Relaxed structures from a DFT study of SiH2Cl2 adsorbed on amorphous Al2O3 with 7.2 OH per nm²

They can include metastable forms and reference structures, such as a clean host or a free molecule. Learned potentials proposed many of the starting structures, and made any amorphous part.

A slab (Al36Cl2H16O61Si), relaxed in r2SCAN+rVV10 with the first 52 atoms held:
116
Lattice="10.3634 0 0 -0.0736 10.699 0 0 0 33" pbc="T T F"
H 0.559 4.656 5
H 9.607 0.713 5.199
H 5.632 10.403 5.731
O 0.467 5.129 5.829
O 9.748 10.666 5.761
H 9.216 6.821 6.071
O 5.081 10.394 6.52
H 5.85 3.325 6.611
H 1.074 0.032 6.696
O 8.667 6.339 6.703
O 9.895 2.857 6.856
O 7.309 9.059 6.923
O 7.394 1.112 7.008
O 5.21 2.731 7.013
O 2.407 3.369 7.13
Al 9.449 4.684 7.081
Al 1.776 5.05 7.104
O 2.843 6.349 7.106
Al 8.641 10.293 7.097
O 1.708 0.529 7.281
Al 1.059 2.227 7.485
Al 5.694 1.061 7.626
O 7.882 4.029 7.639
O 9.609 8.793 7.656
Al 5.698 9.097 7.78
Al 8.473 2.212 7.85
Al 8.071 7.673 7.858
O 3.776 9.044 8.201
Al 3.864 3.176 8.336
O 0.419 4.942 8.326
O 9.387 0.712 8.424
Al 3.141 7.388 8.432
O 4.031 1.361 8.509
O 6.329 7.542 8.528
Al 2.936 10.63 8.5
O 5.972 10.427 8.972
Al 6.879 4.149 9.114
O 0.801 2.328 9.245
O 5.134 4.168 9.174
Al 10.305 8.272 9.16
O 1.593 7.613 9.329
O 9.011 7.104 9.36
O 7.605 2.534 9.503
O 2.728 4.054 9.619
Al 0.226 0.58 9.739
O 4.096 6.629 9.674
Al 0.954 4.024 9.782
O 1.936 10.629 9.955
O 7.274 5.504 10.122
Al 5.875 6.843 10.183
O 9.971 9.604 10.252
Al 4.009 4.947 10.604
Al 5.886 10.118 10.638
Al 8.894 5.935 10.705
O 10.06 4.553 10.954
Al 8.01 1.807 11.088
Al 1.988 7.279 11.083
O 9.728 1.307 11.203
O 6.362 8.445 11.188
O 4.385 10.543 11.482
O 6.885 0.543 11.579
O 2.466 5.649 11.564
O 5.238 5.965 11.617
O 0.27 7.425 11.67
Al 2.552 10.388 11.701
O 4.484 3.599 11.803
Al 10.092 9.132 11.901
O 2.746 8.528 12.07
O 7.621 3.095 12.208
O 2.284 1.451 12.286
O 8.613 5.917 12.517
O 0.886 10.229 12.528
Al 0.379 1.209 12.71
Al 3.498 2.548 12.795
Al 6.006 3.344 12.793
Al 9.685 4.358 12.819
Al 7.059 8.507 12.865
O 8.805 8.611 12.947
Al 5.326 0.225 13.037
O 0.155 2.872 13.347
Al 2.247 5.42 13.302
Al 5.13 6.152 13.321
O 5.06 1.912 13.479
Al 9.948 7.046 13.469
O 0.542 5.506 13.553
H 1.616 3.352 13.824
O 2.562 3.722 13.792
O 6.489 7.147 13.799
O 6.578 9.974 13.787
O 9.399 0.805 13.943
O 6.033 4.72 13.923
O 3.496 6.563 13.863
O 3.788 10.057 13.873
Al 2.833 8.365 13.967
Al 7.636 5.642 14.108
O 0.977 8.023 14.174
O 8.633 4.161 14.388
Al 9.153 2.484 14.648
Al 7.995 10.62 14.685
H 3.662 10.446 14.768
O 8.844 6.759 14.946
H 1.563 1.309 15.018
H 0.956 8.16 15.136
O 7.613 1.588 15.304
H 8.555 7.609 15.348
O 2.849 8.428 15.721
H 6.84 1.887 15.788
O 8.375 9.381 15.828
O 10.232 2.481 16.136
H 3.288 9.066 16.282
Si 1.51 1.645 16.453
H 9.025 9.588 16.506
Cl 3.7 0.924 16.57
H 10.048 3.163 16.789
H 1.935 2.838 17.199
Cl 0.727 0.113 17.608

A slab (Al36Cl2H16O61Si), relaxed in r2SCAN+rVV10 with the first 52 atoms held:
116
Lattice="10.3634 0 0 -0.0736 10.699 0 0 0 33" pbc="T T F"
H 0.559 4.656 5
H 9.607 0.713 5.199
H 5.632 10.403 5.731
O 0.467 5.129 5.829
O 9.748 10.666 5.761
H 9.216 6.821 6.071
O 5.081 10.394 6.52
H 5.85 3.325 6.611
H 1.074 0.032 6.696
O 8.667 6.339 6.703
O 9.895 2.857 6.856
O 7.309 9.059 6.923
O 7.394 1.112 7.008
O 5.21 2.731 7.013
O 2.407 3.369 7.13
Al 9.449 4.684 7.081
Al 1.776 5.05 7.104
O 2.843 6.349 7.106
Al 8.641 10.293 7.097
O 1.708 0.529 7.281
Al 1.059 2.227 7.485
Al 5.694 1.061 7.626
O 7.882 4.029 7.639
O 9.609 8.793 7.656
Al 5.698 9.097 7.78
Al 8.473 2.212 7.85
Al 8.071 7.673 7.858
O 3.776 9.044 8.201
Al 3.864 3.176 8.336
O 0.419 4.942 8.326
O 9.387 0.712 8.424
Al 3.141 7.388 8.432
O 4.031 1.361 8.509
O 6.329 7.542 8.528
Al 2.936 10.63 8.5
O 5.972 10.427 8.972
Al 6.879 4.149 9.114
O 0.801 2.328 9.245
O 5.134 4.168 9.174
Al 10.305 8.272 9.16
O 1.593 7.613 9.329
O 9.011 7.104 9.36
O 7.605 2.534 9.503
O 2.728 4.054 9.619
Al 0.226 0.58 9.739
O 4.096 6.629 9.674
Al 0.954 4.024 9.782
O 1.936 10.629 9.955
O 7.274 5.504 10.122
Al 5.875 6.843 10.183
O 9.971 9.604 10.252
Al 4.009 4.947 10.604
Al 5.889 10.118 10.638
Al 8.895 5.933 10.705
O 10.06 4.55 10.953
Al 8.013 1.808 11.086
Al 1.986 7.279 11.082
O 9.731 1.306 11.206
O 6.365 8.445 11.187
O 4.387 10.539 11.483
O 6.889 0.544 11.577
O 2.47 5.653 11.567
O 5.236 5.968 11.619
O 0.265 7.423 11.666
Al 2.552 10.386 11.698
O 4.497 3.593 11.788
Al 10.091 9.13 11.902
O 2.741 8.529 12.07
O 7.629 3.098 12.205
O 2.288 1.445 12.283
O 8.611 5.914 12.517
O 0.887 10.226 12.53
Al 0.383 1.207 12.714
Al 3.505 2.546 12.776
Al 6.011 3.344 12.787
Al 9.682 4.348 12.82
Al 7.058 8.503 12.864
Al 5.326 0.223 13.037
O 8.805 8.611 12.953
Al 2.247 5.426 13.305
Al 5.128 6.153 13.323
O 0.158 2.867 13.355
O 5.065 1.912 13.471
O 0.539 5.501 13.548
Al 9.944 7.037 13.463
H 1.632 3.355 13.816
O 2.573 3.725 13.755
O 6.489 7.146 13.802
O 6.581 9.974 13.783
O 6.032 4.718 13.919
O 3.495 6.574 13.87
O 3.793 10.054 13.878
O 9.411 0.799 13.957
Al 2.821 8.371 13.967
Al 7.635 5.634 14.107
O 0.969 8.016 14.167
O 8.633 4.155 14.39
Al 9.167 2.481 14.665
Al 7.996 10.623 14.682
H 3.654 10.447 14.767
O 8.844 6.751 14.945
H 1.597 1.389 15.038
H 0.933 8.161 15.127
O 7.614 1.584 15.306
H 8.55 7.598 15.345
O 2.785 8.486 15.723
H 6.83 1.891 15.768
O 8.359 9.378 15.831
O 10.211 2.477 16.173
H 3.352 9.016 16.28
Si 1.592 1.799 16.457
Cl 3.738 0.971 16.57
H 8.868 9.567 16.62
H 10.068 3.245 16.739
Cl 2.2 3.682 17.092
H 1.141 0.887 17.516

A slab (Al36Cl2H16O61Si), relaxed in r2SCAN+rVV10 with the first 52 atoms held:
116
Lattice="10.3634 0 0 -0.0736 10.699 0 0 0 33" pbc="T T F"
H 0.559 4.656 5
H 9.607 0.713 5.199
H 5.632 10.403 5.731
O 0.467 5.129 5.829
O 9.748 10.666 5.761
H 9.216 6.821 6.071
O 5.081 10.394 6.52
H 5.85 3.325 6.611
H 1.074 0.032 6.696
O 8.667 6.339 6.703
O 9.895 2.857 6.856
O 7.309 9.059 6.923
O 7.394 1.112 7.008
O 5.21 2.731 7.013
O 2.407 3.369 7.13
Al 9.449 4.684 7.081
Al 1.776 5.05 7.104
O 2.843 6.349 7.106
Al 8.641 10.293 7.097
O 1.708 0.529 7.281
Al 1.059 2.227 7.485
Al 5.694 1.061 7.626
O 7.882 4.029 7.639
O 9.609 8.793 7.656
Al 5.698 9.097 7.78
Al 8.473 2.212 7.85
Al 8.071 7.673 7.858
O 3.776 9.044 8.201
Al 3.864 3.176 8.336
O 0.419 4.942 8.326
O 9.387 0.712 8.424
Al 3.141 7.388 8.432
O 4.031 1.361 8.509
O 6.329 7.542 8.528
Al 2.936 10.63 8.5
O 5.972 10.427 8.972
Al 6.879 4.149 9.114
O 0.801 2.328 9.245
O 5.134 4.168 9.174
Al 10.305 8.272 9.16
O 1.593 7.613 9.329
O 9.011 7.104 9.36
O 7.605 2.534 9.503
O 2.728 4.054 9.619
Al 0.226 0.58 9.739
O 4.096 6.629 9.674
Al 0.954 4.024 9.782
O 1.936 10.629 9.955
O 7.274 5.504 10.122
Al 5.875 6.843 10.183
O 9.971 9.604 10.252
Al 4.009 4.947 10.604
Al 5.891 10.125 10.645
Al 8.892 5.934 10.705
O 10.065 4.559 10.957
Al 8.017 1.807 11.086
Al 1.986 7.279 11.081
O 9.738 1.315 11.2
O 6.36 8.443 11.187
O 4.388 10.538 11.502
O 6.915 0.531 11.569
O 2.464 5.648 11.558
O 5.236 5.965 11.616
O 0.274 7.434 11.678
Al 2.549 10.39 11.701
O 4.481 3.602 11.811
Al 10.088 9.14 11.902
O 2.75 8.521 12.073
O 7.623 3.097 12.203
O 2.285 1.454 12.28
O 8.618 5.925 12.517
O 0.886 10.233 12.527
Al 0.382 1.216 12.711
Al 3.5 2.543 12.802
Al 6.009 3.336 12.792
Al 9.69 4.365 12.823
Al 7.054 8.508 12.863
O 8.803 8.617 12.951
Al 5.29 0.206 13.076
Al 2.248 5.4 13.289
Al 5.133 6.141 13.319
O 0.161 2.88 13.351
O 5.064 1.907 13.476
Al 9.95 7.058 13.471
O 0.549 5.523 13.557
H 1.61 3.341 13.827
O 2.558 3.713 13.794
O 6.488 7.144 13.796
O 6.568 9.971 13.79
O 9.392 0.814 13.929
O 6.038 4.715 13.922
O 3.492 6.535 13.87
O 3.758 10.059 13.894
Al 2.848 8.345 13.956
Al 7.639 5.644 14.105
O 0.981 8.057 14.19
O 8.637 4.167 14.385
Al 9.155 2.487 14.652
Al 7.991 10.63 14.675
H 3.686 10.324 14.838
O 8.846 6.766 14.947
H 1.561 1.371 15.014
H 0.851 8.349 15.102
O 7.603 1.593 15.296
H 8.556 7.614 15.35
O 3.071 8.534 15.688
H 6.826 1.89 15.774
O 8.403 9.397 15.817
O 10.21 2.462 16.143
H 3.035 7.788 16.285
Cl 3.728 1.144 16.539
Si 1.554 1.684 16.457
H 9.018 9.633 16.517
H 9.982 3.085 16.84
H 1.847 2.883 17.261
Cl 0.811 0.086 17.561

A slab (Al36Cl2H16O61Si), relaxed in r2SCAN+rVV10 with the first 52 atoms held:
116
Lattice="10.3634 0 0 -0.0736 10.699 0 0 0 33" pbc="T T F"
H 0.559 4.656 5
H 9.607 0.713 5.199
H 5.632 10.403 5.731
O 0.467 5.129 5.829
O 9.748 10.666 5.761
H 9.216 6.821 6.071
O 5.081 10.394 6.52
H 5.85 3.325 6.611
H 1.074 0.032 6.696
O 8.667 6.339 6.703
O 9.895 2.857 6.856
O 7.309 9.059 6.923
O 7.394 1.112 7.008
O 5.21 2.731 7.013
O 2.407 3.369 7.13
Al 9.449 4.684 7.081
Al 1.776 5.05 7.104
O 2.843 6.349 7.106
Al 8.641 10.293 7.097
O 1.708 0.529 7.281
Al 1.059 2.227 7.485
Al 5.694 1.061 7.626
O 7.882 4.029 7.639
O 9.609 8.793 7.656
Al 5.698 9.097 7.78
Al 8.473 2.212 7.85
Al 8.071 7.673 7.858
O 3.776 9.044 8.201
Al 3.864 3.176 8.336
O 0.419 4.942 8.326
O 9.387 0.712 8.424
Al 3.141 7.388 8.432
O 4.031 1.361 8.509
O 6.329 7.542 8.528
Al 2.936 10.63 8.5
O 5.972 10.427 8.972
Al 6.879 4.149 9.114
O 0.801 2.328 9.245
O 5.134 4.168 9.174
Al 10.305 8.272 9.16
O 1.593 7.613 9.329
O 9.011 7.104 9.36
O 7.605 2.534 9.503
O 2.728 4.054 9.619
Al 0.226 0.58 9.739
O 4.096 6.629 9.674
Al 0.954 4.024 9.782
O 1.936 10.629 9.955
O 7.274 5.504 10.122
Al 5.875 6.843 10.183
O 9.971 9.604 10.252
Al 4.009 4.947 10.604
Al 5.885 10.121 10.644
Al 8.889 5.934 10.698
O 10.041 4.532 10.94
Al 8.016 1.809 11.084
Al 1.989 7.269 11.085
O 9.747 1.321 11.23
O 6.369 8.45 11.198
O 4.388 10.537 11.507
O 6.895 0.547 11.573
O 2.475 5.647 11.557
O 5.236 5.966 11.619
O 0.265 7.427 11.656
Al 2.553 10.382 11.694
O 4.506 3.566 11.774
Al 10.088 9.125 11.894
O 2.733 8.528 12.074
O 7.636 3.109 12.185
O 2.303 1.415 12.33
O 8.598 5.922 12.499
O 0.88 10.21 12.541
Al 0.411 1.192 12.728
Al 3.491 2.576 12.829
Al 6.011 3.336 12.778
Al 9.656 4.347 12.785
Al 7.064 8.51 12.882
O 8.814 8.62 12.959
Al 5.343 0.226 13.058
Al 2.258 5.354 13.3
Al 5.127 6.142 13.326
O 0.28 2.898 13.386
Al 9.957 7.03 13.441
O 5.075 1.912 13.502
O 0.534 5.496 13.468
H 1.276 3.259 13.671
O 2.571 3.716 13.773
O 6.484 7.147 13.806
O 6.638 10.008 13.799
O 6.045 4.713 13.912
O 3.486 6.547 13.869
O 3.9 9.979 13.913
O 9.454 0.887 14.002
Al 2.841 8.321 13.957
Al 7.635 5.631 14.102
O 0.991 7.988 14.202
O 8.647 4.131 14.323
Al 8.061 10.626 14.699
Al 9.184 2.523 14.815
O 8.864 6.729 14.91
H 3.901 10.033 14.888
H 0.877 8.072 15.162
O 7.683 1.556 15.427
H 8.596 7.555 15.365
H 0.535 4.882 15.677
O 3.056 8.614 15.69
O 8.448 9.36 15.808
H 6.973 1.851 15.998
O 10.145 2.767 16.301
H 2.837 7.964 16.36
H 8.974 9.463 16.601
H 10.078 2.12 17.007
Si 0.103 4.689 17.052
Cl 8.443 4.782 17.563
Cl 0.644 6.748 17.608
H 0.888 4.019 18.098

A slab (Al36Cl2H16O61Si), relaxed in r2SCAN+rVV10 with the first 52 atoms held:
116
Lattice="10.3634 0 0 -0.0736 10.699 0 0 0 33" pbc="T T F"
H 0.559 4.656 5
H 9.607 0.713 5.199
H 5.632 10.403 5.731
O 0.467 5.129 5.829
O 9.748 10.666 5.761
H 9.216 6.821 6.071
O 5.081 10.394 6.52
H 5.85 3.325 6.611
H 1.074 0.032 6.696
O 8.667 6.339 6.703
O 9.895 2.857 6.856
O 7.309 9.059 6.923
O 7.394 1.112 7.008
O 5.21 2.731 7.013
O 2.407 3.369 7.13
Al 9.449 4.684 7.081
Al 1.776 5.05 7.104
O 2.843 6.349 7.106
Al 8.641 10.293 7.097
O 1.708 0.529 7.281
Al 1.059 2.227 7.485
Al 5.694 1.061 7.626
O 7.882 4.029 7.639
O 9.609 8.793 7.656
Al 5.698 9.097 7.78
Al 8.473 2.212 7.85
Al 8.071 7.673 7.858
O 3.776 9.044 8.201
Al 3.864 3.176 8.336
O 0.419 4.942 8.326
O 9.387 0.712 8.424
Al 3.141 7.388 8.432
O 4.031 1.361 8.509
O 6.329 7.542 8.528
Al 2.936 10.63 8.5
O 5.972 10.427 8.972
Al 6.879 4.149 9.114
O 0.801 2.328 9.245
O 5.134 4.168 9.174
Al 10.305 8.272 9.16
O 1.593 7.613 9.329
O 9.011 7.104 9.36
O 7.605 2.534 9.503
O 2.728 4.054 9.619
Al 0.226 0.58 9.739
O 4.096 6.629 9.674
Al 0.954 4.024 9.782
O 1.936 10.629 9.955
O 7.274 5.504 10.122
Al 5.875 6.843 10.183
O 9.971 9.604 10.252
Al 4.009 4.947 10.604
Al 5.902 10.102 10.645
Al 8.889 5.93 10.705
O 10.055 4.544 10.945
Al 8.024 1.832 11.094
Al 1.988 7.263 11.069
O 9.743 1.312 11.212
O 6.398 8.444 11.216
O 4.401 10.515 11.532
O 6.868 0.575 11.587
O 2.488 5.657 11.572
O 5.229 5.98 11.622
O 0.301 7.462 11.672
Al 2.557 10.416 11.674
O 4.538 3.555 11.758
Al 10.097 9.136 11.893
O 2.756 8.547 12.021
O 7.671 3.127 12.208
O 2.318 1.43 12.334
O 8.649 5.994 12.479
O 0.888 10.229 12.555
Al 0.399 1.229 12.713
Al 3.509 2.599 12.836
Al 6.037 3.353 12.793
Al 9.577 4.422 12.837
Al 7.089 8.444 12.918
Al 5.431 0.259 13.003
O 8.84 8.669 13
O 0.262 2.951 13.312
Al 2.265 5.346 13.308
Al 5.177 6.122 13.329
Al 9.913 7.028 13.445
O 5.078 1.898 13.503
O 0.561 5.547 13.556
H 1.176 3.277 13.652
O 2.644 3.748 13.796
Al 2.841 8.313 13.827
O 6.63 9.977 13.795
O 9.424 0.923 13.933
O 6.012 4.687 13.936
O 3.499 6.603 13.874
O 6.47 7.147 13.896
O 3.852 9.874 13.993
O 1.015 8.121 14.237
O 8.65 4.155 14.412
H 0.628 8.963 14.519
Al 7.523 5.573 14.675
Al 8.063 10.655 14.653
Al 9.182 2.52 14.874
H 3.83 10.165 14.912
O 8.916 6.785 14.955
O 7.609 1.565 15.339
H 8.688 7.603 15.437
O 8.583 9.454 15.793
O 2.954 8.311 15.908
H 6.947 1.844 15.972
H 5.378 7.969 15.988
O 10.235 2.399 16.223
H 2.058 8.068 16.183
H 0.098 3.173 16.737
H 3.863 6.072 16.75
Si 4.212 7.494 16.73
H 8.801 9.721 16.688
Cl 6.832 5.492 16.768
Cl 4.224 8.205 18.64
